Relaxed structures: R-3m RbLaO2(10-14) on F-43m AlAs(110)

3 cells of RbLaO2(10-14) on 4 of AlAs(110), with [20-2-1] along [1-10]; the film is strained by +3.0% and +1.5% in the plane and −1.5% along its normal. The learned potential PET-MAD placed the film on the substrate, for up to three pairs of terminations. DFT then relaxed up to 6 Å on each side of the interface, with the rest of the substrate held and the rest of the film rigid, and the same atoms of each slab alone.

The interface (36 Al, 36 As, 21 La, 42 O and 21 Rb atoms), relaxed in r2SCAN+rVV10:
156
Lattice="8.0146 0 0 0 11.3344 0 0 0 50.4" pbc="T T F"
As 2 4.08 7.474
As 6.007 4.08 7.474
As 2 9.747 7.474
As 6.007 9.747 7.474
Al 4.004 5.238 8.153
Al 8.011 5.238 8.153
Al 4.004 10.906 8.153
Al 8.011 10.906 8.153
Al 2.004 2.849 9.596
Al 6.012 2.849 9.596
Al 2.004 8.516 9.596
Al 6.012 8.516 9.596
As -0.001 1.425 9.709
As 4.007 1.425 9.709
As -0.001 7.093 9.709
As 4.007 7.093 9.709
As 2.005 4.222 11.672
As 6.012 4.222 11.672
Al 0.002 5.653 11.712
Al 4.009 5.653 11.712
As 2.005 9.889 11.672
As 6.012 9.889 11.672
Al 0.002 11.32 11.712
Al 4.009 11.32 11.712
As 0 1.417 13.695
As 4.007 1.417 13.695
Al 2.004 2.834 13.695
Al 6.011 2.834 13.695
As 0 7.084 13.695
As 4.007 7.084 13.695
Al 2.004 8.501 13.695
Al 6.011 8.501 13.695
Al 0 0 15.699
Al 4.007 0 15.699
As 2.004 4.25 15.699
As 6.011 4.25 15.699
Al 0 5.667 15.699
Al 4.007 5.667 15.699
As 2.004 9.918 15.699
As 6.011 9.918 15.699
As 0 1.417 17.702
As 4.007 1.417 17.702
Al 2.004 2.834 17.702
Al 6.011 2.834 17.702
As 0 7.084 17.702
As 4.007 7.084 17.702
Al 2.004 8.501 17.702
Al 6.011 8.501 17.702
Al 0.01 0.008 19.705
As 2.009 4.212 19.731
As 6.01 4.205 19.726
Al -0.001 5.631 19.662
Al 4.013 5.632 19.66
As 2.022 9.933 19.692
As 6.009 9.935 19.692
Al 4.013 0.045 19.782
As 0.01 7.132 21.606
As 4.025 7.105 21.63
As 0.018 1.435 21.745
Al 2.03 8.526 21.706
Al 6.008 8.551 21.721
Al 2.072 2.806 21.779
Al 5.976 2.792 21.768
As 4.015 1.333 21.914
Al 0.039 5.3 23.133
Al 4.034 5.297 23.195
Al 8.002 10.861 23.26
As 6.055 4.156 23.834
As 1.997 9.72 23.78
As 5.973 9.75 23.8
As 2.022 4.143 23.888
Al 3.977 11.194 24.057
O 3.908 0.399 25.696
Rb 6.389 2 26.517
La 2.36 2.052 26.847
Rb 6.486 5.771 26.832
La 2.416 9.342 26.928
Rb 6.633 9.358 26.92
O 3.895 3.792 27.019
La 2.519 5.679 27.016
O 3.93 7.583 26.974
O 0.936 0.012 27.183
O 0.819 3.824 27.206
O 0.892 7.625 27.211
O 2.264 1.899 29.232
O 2.226 5.692 29.347
O 2.293 9.492 29.287
La 0.655 0.045 29.522
Rb 4.711 0.06 29.564
La 0.598 3.797 29.553
Rb 4.644 3.781 29.603
La 0.648 7.579 29.604
Rb 4.659 7.561 29.618
O 7.038 1.897 29.78
O 7.073 5.715 29.787
O 7.062 9.475 29.785
O 0.422 0.037 32.003
O 0.422 3.815 32.003
O 0.422 7.593 32.003
Rb 2.824 1.91 32.225
La 6.834 1.915 32.223
Rb 2.824 5.688 32.225
La 6.834 5.693 32.223
Rb 2.824 9.466 32.225
La 6.834 9.471 32.223
O 5.226 0.013 32.442
O 5.226 3.791 32.442
O 5.226 7.569 32.442
O 6.604 1.926 34.65
O 6.604 5.704 34.65
O 6.604 9.482 34.65
Rb 0.991 0.021 34.872
La 5.002 0.026 34.87
Rb 0.991 3.799 34.872
La 5.002 3.804 34.87
Rb 0.991 7.578 34.872
La 5.002 7.582 34.87
O 3.394 1.902 35.089
O 3.394 5.68 35.089
O 3.394 9.458 35.089
O 4.771 0.037 37.297
O 4.771 3.815 37.297
O 4.771 7.593 37.297
La 3.169 1.915 37.517
Rb 7.173 1.91 37.519
La 3.169 5.693 37.517
Rb 7.173 5.688 37.519
La 3.169 9.471 37.517
Rb 7.173 9.466 37.519
O 1.561 0.013 37.736
O 1.561 3.791 37.736
O 1.561 7.569 37.736
O 2.961 1.91 39.958
O 2.961 5.688 39.958
O 2.961 9.466 39.958
Rb 5.312 0.02 40.128
Rb 5.312 3.798 40.128
Rb 5.312 7.576 40.128
La 1.385 0.021 40.197
La 1.385 3.799 40.197
La 1.385 7.577 40.197
O 7.767 1.907 40.393
O 7.767 5.685 40.393
O 7.767 9.463 40.393
O 1.119 0.024 42.543
O 1.119 3.802 42.543
O 1.119 7.58 42.543
La 7.452 1.905 42.698
La 7.452 5.684 42.698
La 7.452 9.462 42.698
O 6.012 0.027 42.804
O 6.012 3.805 42.804
O 6.012 7.584 42.804
Rb 3.5 1.912 42.977
Rb 3.5 5.691 42.977
Rb 3.5 9.469 42.977

The strained slab of R-3m RbLaO2(10-14) alone (21 La, 42 O and 21 Rb atoms), relaxed in r2SCAN+rVV10:
84
Lattice="8.0146 0 0 0 11.3344 0 0 0 30.24" pbc="T T F"
Rb 6.554 1.897 7.054
Rb 6.554 5.675 7.054
Rb 6.554 9.453 7.054
O 4.038 0.01 7.175
O 4.038 3.788 7.175
O 4.038 7.566 7.175
La 2.594 1.9 7.285
La 2.594 5.678 7.285
La 2.594 9.456 7.285
O 0.932 0.009 7.43
O 0.932 3.787 7.43
O 0.932 7.565 7.43
O 2.299 1.899 9.583
O 2.299 5.677 9.583
O 2.299 9.455 9.583
La 0.659 0.009 9.797
La 0.659 3.788 9.797
La 0.659 7.566 9.797
Rb 4.721 0.008 9.86
Rb 4.721 3.786 9.86
Rb 4.721 7.564 9.86
O 7.103 1.898 10.016
O 7.103 5.676 10.016
O 7.103 9.454 10.016
O 0.469 0.016 12.251
O 0.469 3.794 12.251
O 0.469 7.573 12.251
Rb 2.871 1.889 12.473
La 6.881 1.894 12.471
Rb 2.871 5.668 12.473
La 6.881 5.672 12.471
Rb 2.871 9.446 12.473
La 6.881 9.45 12.471
O 5.273 3.77 12.69
O 5.273 7.548 12.69
O 5.273 11.327 12.69
O 6.651 1.905 14.898
O 6.651 5.684 14.898
O 6.651 9.462 14.898
Rb 1.038 0 15.12
La 5.049 0.005 15.118
Rb 1.038 3.779 15.12
La 5.049 3.783 15.118
Rb 1.038 7.557 15.12
La 5.049 7.561 15.118
O 3.441 1.881 15.337
O 3.441 5.659 15.337
O 3.441 9.437 15.337
O 4.818 0.016 17.546
O 4.818 3.794 17.546
O 4.818 7.573 17.546
La 3.216 1.894 17.765
Rb 7.22 1.889 17.767
La 3.216 5.672 17.765
Rb 7.22 5.668 17.767
Rb 7.22 9.446 17.767
La 3.216 9.45 17.765
O 1.608 3.77 17.984
O 1.608 7.548 17.984
O 1.608 11.327 17.984
O 3.008 1.889 20.206
O 3.008 5.667 20.206
O 3.008 9.445 20.206
La 1.432 0 20.445
La 1.432 3.778 20.445
Rb 5.359 3.777 20.376
La 1.432 7.556 20.445
Rb 5.359 7.555 20.376
Rb 5.359 11.333 20.376
O 7.814 1.886 20.641
O 7.814 5.665 20.641
O 7.814 9.443 20.641
O 1.165 0.003 22.791
O 1.165 3.781 22.791
O 1.165 7.559 22.791
La 7.499 1.885 22.947
La 7.499 5.663 22.947
La 7.499 9.441 22.947
O 6.059 0.006 23.052
O 6.059 3.785 23.052
O 6.059 7.563 23.052
Rb 3.547 1.891 23.225
Rb 3.547 5.67 23.225
Rb 3.547 9.448 23.225
